Computed properties of RePdO4 (P21/c)

RePdO4 was built from MnPdO4 (P21/c; itself a constructed crystal) by replacing Mn by Re.

Method
Structure relaxed by r2SCAN in the program VASP. Also run on that structure: SOGGA11 (VASP). Relaxed separately: PBEsol (VASP) and the machine-learned potential SevenNet-l3i5.

Computing times, on virtual CPUs of a shared Intel Xeon server
Method | k-points | One run
r2SCAN (VASP) | 7×8×7 | not given
r2SCAN (GPAW) | 7×8×7 | 15 min on 8 CPUs
PBEsol (VASP) | 7×8×7 | not given
SOGGA11 (VASP) | 7×8×7 | not given
SevenNet-l3i5 | n/a | 1.1 s on 1 CPU
PBEsol+DMFT (w2dynamics) | 8×8×6 | not given
One run is the wall time to compute the 12-atom cell from scratch, at fixed geometry with those k-points, plus any analysis of its bands, orbitals and charges, which differs between methods. DMFT's k-points and times are for primitive cells, which can have fewer atoms, and one run covers its bands and all the iterations of its loop.

SOGGA11 is a GGA of the Minnesota family, which keeps the gradient expansion to second order and was otherwise fitted to molecules. The density of states is a broadened average over interpolated bands, and can be 20% or more from the value at the Fermi level itself.

Properties
Property | Method and value
Formation energy (eV/atom) | r2SCAN gives −1.179, PBEsol gives −1.114
Volume per atom (Å³) | r2SCAN gives 11.08, PBEsol gives 10.91, SevenNet-l3i5 gives 11.60
Bulk modulus (GPa) | SevenNet-l3i5 gives 118
Density of states within 0.4 eV of E_F (states/eV per atom) | r2SCAN gives 0.40, PBEsol gives 0.45, SOGGA11 gives 0.47

It has no band gap in r2SCAN, and the states at the Fermi level are mainly Re d and Pd d. Dynamical mean-field theory (PBEsol+DMFT in w2dynamics; U = 5.2 eV and J = 0.7 eV on Pd d; a static U of 8 eV on O p) describes the paramagnet at 600 K. Such results depend on U and J, and some true Mott insulators stay metals. The paramagnet is a Fermi liquid. It has a mass enhancement of 1.1 and no large unscreened d moment.

Stability
At 0 K, SevenNet-l3i5 finds no imaginary vibration in a supercell of 48 atoms.

Structure
data_RePdO4
_symmetry_space_group_name_H-M 'P21/c'
_symmetry_Int_Tables_number 14
_cell_length_a 5.477
_cell_length_b 4.781
_cell_length_c 5.256
_cell_angle_alpha 90
_cell_angle_beta 104.89
_cell_angle_gamma 90
loop_
_atom_site_label
_atom_site_fract_x
_atom_site_fract_y
_atom_site_fract_z
O1 0.0954 0.3185 0.2192
O2 0.3343 0.8523 0.1316
Re1 0 0 0
Pd1 0.5 0 0.5